Relaxed structures from a DFT study of Al on Mo's site at the 1/2⟨111⟩ 71° mixed dislocation in Mo (Im-3m)

They can include metastable forms and reference structures, such as a clean host or a free molecule. Learned potentials proposed many of the starting structures, and made any amorphous part.

The defect in the dipole's cell (AlMo608), relaxed in PBEsol with the first 420 atoms held:
609
Lattice="37.2058 0 -0.4518 1.2365 31.0146 0.4354 0 0 8.1315" pbc="T T T"
Mo 25.064 1.937 -0.149
Mo 32.927 1.933 -0.083
Mo 28.993 4.07 -0.117
Mo 36.82 4.25 -0.085
Mo 21.181 4.267 -0.144
Mo 25.13 6.333 -0.12
Mo 32.86 6.316 -0.112
Mo 17.371 6.608 -0.111
Mo 21.357 8.67 -0.1
Mo 25.204 10.775 -0.101
Mo 21.506 13.174 -0.055
Mo 13.905 9.036 0.001
Mo 17.725 11.089 -0.047
Mo 14.124 13.567 0.037
Mo 17.855 15.637 0.018
Mo 21.602 17.72 0.013
Mo 10.41 11.468 0.111
Mo 10.399 15.875 0.106
Mo 21.81 22.249 0.071
Mo 22.092 26.64 0.133
Mo 6.924 9.01 0.228
Mo 26.207 28.594 0.22
Mo 22.271 30.952 0.219
Mo 3.434 6.584 0.337
Mo 30.23 30.675 0.32
Mo 3.693 2.279 0.429
Mo 7.634 4.643 0.438
Mo 34.261 28.602 0.422
Mo 38.205 30.953 0.424
Mo 7.77 0.3 0.521
Mo 15.705 0.194 0.643
Mo 11.747 2.535 0.604
Mo 19.779 2.158 0.719
Mo 15.888 4.507 0.737
Mo 11.963 6.821 0.708
Mo 27.685 1.873 0.775
Mo 35.569 2.031 0.842
Mo 31.592 4.093 0.797
Mo 23.794 4.17 0.767
Mo 27.705 6.286 0.785
Mo 35.445 6.386 0.794
Mo 19.969 6.503 0.786
Mo 23.896 8.584 0.795
Mo 16.336 8.886 0.841
Mo 20.198 10.967 0.831
Mo 23.987 13.062 0.827
Mo 16.582 13.432 0.902
Mo 20.321 15.509 0.894
Mo 5.072 28.987 0.946
Mo 9.275 9.206 1.041
Mo 12.848 11.391 0.952
Mo 9.16 13.642 1.036
Mo 12.898 15.846 0.98
Mo 16.654 17.957 0.961
Mo 9.136 18.08 1.014
Mo 20.443 20.052 0.958
Mo 12.914 20.298 0.997
Mo 16.745 22.435 0.993
Mo 9.094 22.517 1.004
Mo 20.672 24.516 1.003
Mo 5.196 24.632 0.994
Mo 12.935 24.733 1.003
Mo 16.847 26.849 1.021
Mo 9.049 26.926 0.991
Mo 12.955 29.146 1.013
Mo 24.753 26.512 1.052
Mo 20.862 28.861 1.069
Mo 24.936 30.825 1.146
Mo 6.079 6.699 1.244
Mo 28.894 28.484 1.185
Mo 2.253 4.361 1.279
Mo 32.871 30.719 1.268
Mo 2.436 0.066 1.365
Mo 6.379 2.417 1.367
Mo 36.948 28.74 1.36
Mo 10.411 0.344 1.469
Mo 10.405 4.759 1.465
Mo 18.37 0.067 1.57
Mo 22.428 2.039 1.639
Mo 14.434 2.425 1.569
Mo 30.302 1.872 1.702
Mo 26.396 4.1 1.68
Mo 34.199 4.157 1.712
Mo 18.549 4.379 1.656
Mo 30.28 6.28 1.691
Mo 22.553 6.41 1.687
Mo 14.726 6.717 1.691
Mo 26.442 8.519 1.693
Mo 18.83 8.77 1.719
Mo 22.694 10.862 1.719
Mo 15.277 11.234 1.798
Mo 19.039 13.299 1.776
Mo 22.786 15.382 1.77
Mo 19.135 17.845 1.843
Mo 22.916 19.93 1.836
Mo 11.562 9.219 1.891
Mo 11.65 13.653 1.893
Mo 7.902 15.827 1.942
Mo 15.384 15.757 1.855
Mo 11.649 18.09 1.903
Mo 15.437 20.244 1.889
Mo 7.852 20.278 1.916
Mo 19.283 22.349 1.888
Mo 11.648 22.529 1.905
Mo 23.269 24.411 1.9
Mo 7.78 24.703 1.9
Mo 15.511 24.686 1.909
Mo 3.821 26.769 1.873
Mo 19.46 26.752 1.932
Mo 11.648 26.949 1.905
Mo 7.714 29.086 1.871
Mo 15.577 29.082 1.937
Mo 7.973 11.368 1.982
Mo 27.464 26.366 2.005
Mo 23.527 28.731 1.992
Mo 0.83 6.478 2.149
Mo 4.482 8.855 2.097
Mo 27.591 30.718 2.084
Mo 1.02 2.149 2.216
Mo 4.919 4.491 2.198
Mo 8.834 6.815 2.218
Mo 31.571 28.487 2.169
Mo 35.532 30.827 2.206
Mo 5.109 0.192 2.293
Mo 9.07 2.532 2.331
Mo 13.05 0.301 2.416
Mo 17.114 2.289 2.507
Mo 13.177 4.653 2.495
Mo 25.064 1.937 2.562
Mo 32.927 1.933 2.628
Mo 28.993 4.07 2.593
Mo 36.82 4.25 2.625
Mo 21.181 4.267 2.567
Mo 25.13 6.333 2.59
Mo 32.86 6.316 2.599
Mo 17.371 6.608 2.6
Mo 21.357 8.67 2.61
Mo 25.204 10.775 2.61
Mo 13.905 9.036 2.712
Mo 17.725 11.089 2.663
Mo 21.506 13.174 2.656
Mo 14.124 13.567 2.748
Mo 17.855 15.637 2.729
Mo 21.602 17.72 2.723
Mo 2.414 28.87 2.735
Mo 10.41 11.467 2.822
Mo 10.399 15.875 2.816
Mo 14.158 18.044 2.789
Mo 17.947 20.157 2.78
Mo 10.383 20.311 2.812
Mo 21.81 22.249 2.781
Mo 6.541 22.465 2.813
Mo 14.199 22.5 2.805
Mo 18.088 24.609 2.811
Mo 10.36 24.739 2.807
Mo 22.092 26.64 2.843
Mo 6.441 26.862 2.786
Mo 14.244 26.919 2.819
Mo 10.339 29.147 2.796
Mo 6.924 9.01 2.939
Mo 26.207 28.594 2.931
Mo 18.212 28.98 2.86
Mo 22.271 30.952 2.93
Mo 3.434 6.584 3.047
Mo 30.23 30.675 3.031
Mo 3.693 2.279 3.139
Mo 7.634 4.643 3.148
Mo 34.261 28.602 3.132
Mo 38.205 30.953 3.135
Mo 7.77 0.3 3.232
Mo 11.747 2.535 3.315
Mo 15.705 0.194 3.353
Mo 19.779 2.158 3.43
Mo 15.888 4.507 3.448
Mo 11.963 6.821 3.419
Mo 27.685 1.873 3.485
Mo 31.592 4.093 3.508
Mo 23.794 4.17 3.477
Mo 27.705 6.286 3.495
Mo 35.445 6.386 3.505
Mo 19.969 6.503 3.497
Mo 23.896 8.584 3.505
Mo 20.198 10.967 3.542
Mo 23.987 13.062 3.537
Mo 35.569 2.031 3.553
Mo 16.336 8.886 3.552
Mo 16.582 13.432 3.612
Mo 20.321 15.509 3.605
Mo 12.848 11.391 3.662
Mo 9.16 13.642 3.746
Mo 12.898 15.846 3.691
Mo 16.654 17.957 3.672
Mo 9.136 18.08 3.725
Mo 20.443 20.052 3.668
Mo 12.914 20.298 3.707
Mo 16.745 22.435 3.704
Mo 9.094 22.517 3.714
Mo 20.672 24.516 3.713
Mo 5.196 24.632 3.704
Mo 12.935 24.733 3.714
Mo 16.847 26.849 3.732
Mo 9.049 26.926 3.701
Mo 5.072 28.987 3.657
Mo 12.955 29.146 3.724
Mo 9.274 9.205 3.752
Mo 24.753 26.512 3.762
Mo 20.862 28.861 3.78
Mo 28.894 28.484 3.895
Mo 24.936 30.825 3.857
Mo 2.253 4.361 3.99
Mo 6.079 6.699 3.954
Mo 32.871 30.719 3.978
Mo 2.436 0.066 4.075
Mo 6.379 2.417 4.078
Mo 36.948 28.74 4.071
Mo 10.411 0.344 4.179
Mo 10.405 4.759 4.176
Mo 18.37 0.067 4.28
Mo 22.428 2.039 4.349
Mo 14.434 2.425 4.279
Mo 30.302 1.872 4.413
Mo 26.396 4.1 4.39
Mo 34.199 4.157 4.423
Mo 18.549 4.379 4.367
Mo 30.28 6.28 4.402
Mo 22.553 6.41 4.398
Mo 14.726 6.717 4.402
Mo 26.442 8.519 4.404
Mo 18.83 8.77 4.429
Mo 22.694 10.862 4.429
Mo 15.277 11.234 4.509
Mo 19.039 13.299 4.487
Mo 22.786 15.382 4.48
Mo 22.916 19.93 4.547
Mo 11.562 9.219 4.602
Mo 11.65 13.653 4.603
Mo 15.384 15.757 4.565
Mo 19.135 17.845 4.553
Mo 11.649 18.09 4.613
Mo 15.437 20.244 4.6
Mo 7.852 20.278 4.627
Mo 19.283 22.349 4.599
Mo 11.648 22.529 4.616
Mo 23.269 24.411 4.61
Mo 7.78 24.703 4.61
Mo 15.511 24.686 4.619
Mo 3.821 26.769 4.584
Mo 19.46 26.752 4.642
Mo 11.648 26.949 4.616
Mo 7.714 29.086 4.581
Mo 15.577 29.082 4.647
Mo 7.973 11.368 4.693
Mo 7.902 15.827 4.653
Mo 27.464 26.366 4.715
Mo 23.527 28.731 4.703
Mo 4.482 8.855 4.808
Mo 27.591 30.718 4.794
Mo 1.02 2.149 4.926
Mo 4.919 4.491 4.909
Mo 0.83 6.478 4.86
Mo 8.834 6.815 4.928
Mo 31.571 28.487 4.879
Mo 35.532 30.827 4.917
Mo 5.109 0.192 5.004
Mo 9.07 2.532 5.041
Mo 13.05 0.301 5.126
Mo 17.114 2.289 5.218
Mo 13.177 4.653 5.205
Mo 25.064 1.937 5.272
Mo 32.927 1.933 5.338
Mo 28.993 4.07 5.304
Mo 36.82 4.25 5.336
Mo 21.181 4.267 5.277
Mo 25.13 6.333 5.301
Mo 32.86 6.316 5.309
Mo 17.371 6.608 5.31
Mo 21.357 8.67 5.321
Mo 25.204 10.775 5.32
Mo 13.905 9.036 5.422
Mo 17.725 11.089 5.374
Mo 21.506 13.174 5.366
Mo 17.855 15.637 5.439
Mo 21.602 17.721 5.434
Mo 2.414 28.87 5.445
Mo 10.41 11.467 5.532
Mo 14.124 13.567 5.459
Mo 10.399 15.875 5.527
Mo 14.158 18.044 5.5
Mo 17.947 20.157 5.49
Mo 10.383 20.311 5.522
Mo 21.81 22.249 5.492
Mo 6.541 22.465 5.524
Mo 14.199 22.5 5.516
Mo 18.088 24.609 5.522
Mo 10.36 24.739 5.518
Mo 6.441 26.862 5.497
Mo 14.244 26.919 5.529
Mo 10.339 29.147 5.507
Mo 6.924 9.01 5.649
Mo 22.092 26.64 5.554
Mo 26.207 28.594 5.641
Mo 18.212 28.98 5.57
Mo 22.271 30.952 5.64
Mo 30.23 30.675 5.741
Mo 3.693 2.279 5.85
Mo 3.434 6.584 5.758
Mo 34.261 28.602 5.843
Mo 38.205 30.953 5.845
Mo 7.77 0.3 5.942
Mo 7.634 4.642 5.859
Mo 11.747 2.535 6.025
Mo 15.705 0.194 6.064
Mo 19.779 2.158 6.14
Mo 11.963 6.821 6.129
Mo 27.685 1.873 6.196
Mo 31.592 4.093 6.218
Mo 23.794 4.17 6.188
Mo 15.888 4.507 6.158
Mo 27.705 6.286 6.206
Mo 35.445 6.386 6.215
Mo 19.969 6.503 6.207
Mo 23.896 8.584 6.216
Mo 23.987 13.062 6.248
Mo 35.569 2.031 6.263
Mo 16.336 8.886 6.262
Mo 20.198 10.967 6.252
Mo 16.582 13.432 6.323
Mo 20.321 15.509 6.315
Mo 12.848 11.39 6.373
Mo 12.898 15.846 6.401
Mo 16.654 17.957 6.382
Mo 9.136 18.08 6.435
Mo 20.443 20.052 6.379
Mo 12.914 20.298 6.418
Mo 16.745 22.435 6.415
Mo 9.094 22.517 6.425
Mo 20.672 24.516 6.424
Mo 5.196 24.632 6.415
Mo 12.935 24.733 6.424
Mo 16.847 26.849 6.442
Mo 9.049 26.926 6.412
Mo 5.072 28.987 6.367
Mo 12.955 29.146 6.434
Mo 9.274 9.206 6.463
Mo 9.16 13.642 6.457
Mo 24.753 26.512 6.473
Mo 20.862 28.861 6.49
Mo 28.894 28.484 6.606
Mo 24.936 30.826 6.567
Mo 2.253 4.361 6.7
Mo 6.079 6.699 6.665
Mo 32.871 30.719 6.689
Mo 2.436 0.066 6.786
Mo 6.379 2.417 6.789
Mo 36.948 28.74 6.781
Mo 10.411 0.344 6.89
Mo 10.405 4.758 6.887
Mo 18.37 0.067 6.991
Mo 14.434 2.425 6.99
Mo 30.302 1.872 7.124
Mo 22.428 2.039 7.06
Mo 26.396 4.1 7.101
Mo 34.199 4.157 7.134
Mo 18.549 4.379 7.078
Mo 30.28 6.28 7.113
Mo 22.553 6.41 7.109
Mo 14.726 6.717 7.113
Mo 26.442 8.519 7.115
Mo 18.83 8.77 7.14
Mo 22.694 10.862 7.14
Mo 15.277 11.234 7.22
Mo 19.039 13.299 7.198
Mo 22.786 15.382 7.191
Mo 11.562 9.219 7.313
Mo 11.65 13.653 7.314
Mo 15.384 15.757 7.276
Mo 19.135 17.845 7.264
Mo 11.649 18.09 7.324
Mo 22.916 19.93 7.257
Mo 15.437 20.244 7.311
Mo 7.852 20.278 7.338
Mo 19.283 22.349 7.31
Mo 11.648 22.529 7.327
Mo 23.269 24.411 7.32
Mo 7.78 24.703 7.321
Mo 15.511 24.686 7.33
Mo 3.821 26.769 7.295
Mo 11.648 26.949 7.327
Mo 7.714 29.086 7.292
Mo 7.973 11.368 7.404
Mo 7.902 15.827 7.364
Mo 27.464 26.366 7.425
Mo 19.46 26.752 7.353
Mo 23.527 28.731 7.413
Mo 15.577 29.082 7.358
Mo 4.482 8.855 7.519
Mo 27.591 30.718 7.504
Mo 1.02 2.149 7.637
Mo 4.919 4.491 7.62
Mo 0.83 6.478 7.571
Mo 8.834 6.815 7.639
Mo 31.571 28.487 7.589
Mo 35.532 30.827 7.627
Mo 5.109 0.192 7.715
Mo 13.05 0.301 7.837
Mo 9.07 2.532 7.752
Mo 17.114 2.289 7.929
Mo 13.177 4.653 7.916
Mo 14.158 18.044 8.211
Mo 17.947 20.157 8.201
Mo 10.383 20.311 8.233
Mo 6.541 22.465 8.235
Mo 14.199 22.5 8.227
Mo 18.088 24.609 8.233
Mo 10.36 24.739 8.229
Mo 6.441 26.862 8.208
Mo 14.244 26.919 8.24
Mo 2.414 28.87 8.156
Mo 10.339 29.147 8.218
Mo 18.212 28.98 8.281
Mo 36.5 13.112 -0.167
Mo 28.991 8.489 -0.117
Mo 36.647 8.636 -0.128
Mo 32.788 10.743 -0.128
Mo 28.994 12.93 -0.115
Mo 32.729 15.173 -0.148
Mo 25.258 15.262 -0.068
Mo 25.366 19.784 -0.01
Mo 25.915 24.301 0.098
Mo 6.687 13.537 0.183
Mo 2.946 15.584 0.202
Mo 3.089 11.047 0.272
Mo 30.236 26.259 0.324
Mo 34.563 24.32 0.547
Mo 35.086 19.794 0.639
Mo 35.206 15.333 0.697
Mo 31.518 17.382 0.727
Mo 31.368 21.812 0.748
Mo 31.546 8.502 0.784
Mo 27.727 10.72 0.792
Mo 35.309 10.816 0.764
Mo 31.507 12.942 0.773
Mo 27.745 15.173 0.807
Mo 27.796 19.627 0.838
Mo 24.061 17.586 0.886
Mo 24.305 22.133 0.947
Mo 5.332 20.204 1.025
Mo 1.455 22.283 1.023
Mo 1.182 26.656 0.961
Mo 5.543 11.199 1.136
Mo 5.419 15.717 1.071
Mo 1.664 17.777 1.085
Mo 28.678 24.197 1.081
Mo 1.977 8.737 1.218
Mo 1.768 13.244 1.158
Mo 33.008 26.374 1.352
Mo 37.549 19.975 1.52
Mo 37.207 24.434 1.453
Mo 37.687 15.437 1.592
Mo 33.956 17.485 1.636
Mo 33.715 22.014 1.563
Mo 34.099 8.555 1.686
Mo 30.257 10.706 1.689
Mo 26.484 12.975 1.71
Mo 34.013 13.003 1.661
Mo 30.242 15.146 1.682
Mo 30.232 19.549 1.678
Mo 26.519 17.451 1.75
Mo 26.738 21.981 1.788
Mo 3.992 22.382 1.917
Mo 4.228 13.389 2.031
Mo 4.141 17.908 1.964
Mo 0.608 10.921 2.104
Mo 31.809 24.2 2.284
Mo 35.723 26.53 2.3
Mo 36.154 22.154 2.398
Mo 36.496 13.121 2.535
Mo 36.413 17.634 2.478
Mo 32.668 19.655 2.519
Mo 28.993 8.49 2.593
Mo 36.647 8.632 2.581
Mo 32.787 10.744 2.579
Mo 28.996 12.93 2.593
Mo 32.736 15.189 2.556
Mo 25.256 15.261 2.641
Mo 29.004 17.365 2.601
Mo 29.082 21.799 2.608
Mo 25.363 19.785 2.699
Mo 6.626 18.014 2.84
Mo 2.823 20.097 2.845
Mo 25.916 24.3 2.808
Mo 2.607 24.541 2.801
Mo 6.687 13.537 2.893
Mo 2.946 15.585 2.91
Mo 3.091 11.045 2.981
Mo 30.236 26.259 3.034
Mo 34.565 24.317 3.259
Mo 35.221 15.295 3.425
Mo 35.099 19.827 3.361
Mo 31.546 8.5 3.496
Mo 27.725 10.72 3.503
Mo 35.311 10.818 3.477
Mo 31.51 12.949 3.487
Mo 27.745 15.174 3.519
Mo 31.476 17.375 3.459
Mo 27.797 19.623 3.549
Mo 31.373 21.798 3.464
Mo 24.062 17.587 3.598
Mo 5.333 20.205 3.738
Mo 24.305 22.132 3.658
Mo 1.452 22.282 3.736
Mo 1.182 26.656 3.672
Mo 5.542 11.199 3.848
Mo 5.419 15.716 3.784
Mo 1.649 17.776 3.8
Mo 28.679 24.198 3.791
Mo 1.977 8.736 3.929
Mo 1.766 13.245 3.871
Mo 33.009 26.375 4.061
Mo 37.552 19.973 4.225
Mo 37.208 24.436 4.16
Mo 37.689 15.44 4.297
Mo 33.948 17.477 4.292
Mo 33.715 22.009 4.271
Mo 34.1 8.555 4.395
Mo 30.258 10.708 4.397
Mo 26.484 12.976 4.419
Mo 34.008 13.002 4.366
Mo 30.242 15.142 4.389
Mo 30.236 19.551 4.386
Mo 26.515 17.451 4.458
Mo 26.736 21.979 4.497
Mo 3.992 22.383 4.626
Mo 4.228 13.388 4.741
Mo 4.135 17.908 4.671
Mo 0.611 10.916 4.812
Mo 31.809 24.202 4.99
Mo 35.723 26.528 5.012
Mo 36.157 22.162 5.114
Mo 36.5 13.112 5.25
Mo 36.368 17.627 5.211
Mo 32.683 19.619 5.247
Mo 28.993 8.491 5.305
Mo 36.648 8.634 5.294
Mo 32.788 10.742 5.292
Mo 28.993 12.929 5.306
Mo 32.751 15.218 5.282
Mo 28.991 17.363 5.316
Mo 29.078 21.797 5.317
Mo 25.256 15.261 5.354
Mo 25.364 19.785 5.411
Mo 25.916 24.301 5.519
Mo 2.605 24.54 5.513
Mo 6.688 13.536 5.604
Mo 2.946 15.582 5.622
Mo 6.627 18.014 5.551
Mo 2.823 20.099 5.557
Mo 3.089 11.046 5.693
Mo 30.237 26.261 5.744
Mo 34.564 24.318 5.967
Mo 35.231 15.278 6.127
Mo 35.106 19.84 6.068
Mo 31.546 8.503 6.206
Mo 27.728 10.721 6.213
Mo 35.31 10.818 6.184
Mo 31.504 12.937 6.191
Mo 27.745 15.174 6.228
Mo 31.457 17.375 6.16
Mo 31.367 21.817 6.164
Mo 24.058 17.587 6.308
Mo 27.797 19.623 6.257
Mo 5.33 20.203 6.447
Mo 24.305 22.132 6.368
Mo 1.454 22.282 6.444
Mo 1.184 26.659 6.382
Mo 5.417 15.718 6.492
Mo 1.658 17.776 6.501
Mo 28.682 24.196 6.503
Mo 1.979 8.733 6.64
Mo 5.542 11.199 6.557
Mo 1.766 13.245 6.579
Mo 33.008 26.376 6.773
Mo 37.553 19.975 6.939
Mo 37.206 24.432 6.873
Mo 37.691 15.437 7.011
Al 33.954 17.479 7.028
Mo 33.715 22.014 6.981
Mo 34.099 8.554 7.106
Mo 30.259 10.71 7.109
Mo 26.484 12.975 7.13
Mo 34.011 13.001 7.079
Mo 30.24 15.143 7.102
Mo 30.231 19.553 7.097
Mo 26.521 17.451 7.17
Mo 26.737 21.982 7.209
Mo 3.993 22.383 7.337
Mo 4.133 17.907 7.382
Mo 0.607 10.923 7.524
Mo 4.229 13.388 7.451
Mo 31.808 24.204 7.702
Mo 35.723 26.527 7.722
Mo 36.157 22.166 7.828
Mo 36.434 17.634 7.91
Mo 32.661 19.672 7.947
Mo 28.994 17.365 8.031
Mo 29.081 21.795 8.027
Mo 2.605 24.54 8.223
Mo 6.631 18.014 8.261
Mo 2.822 20.096 8.269
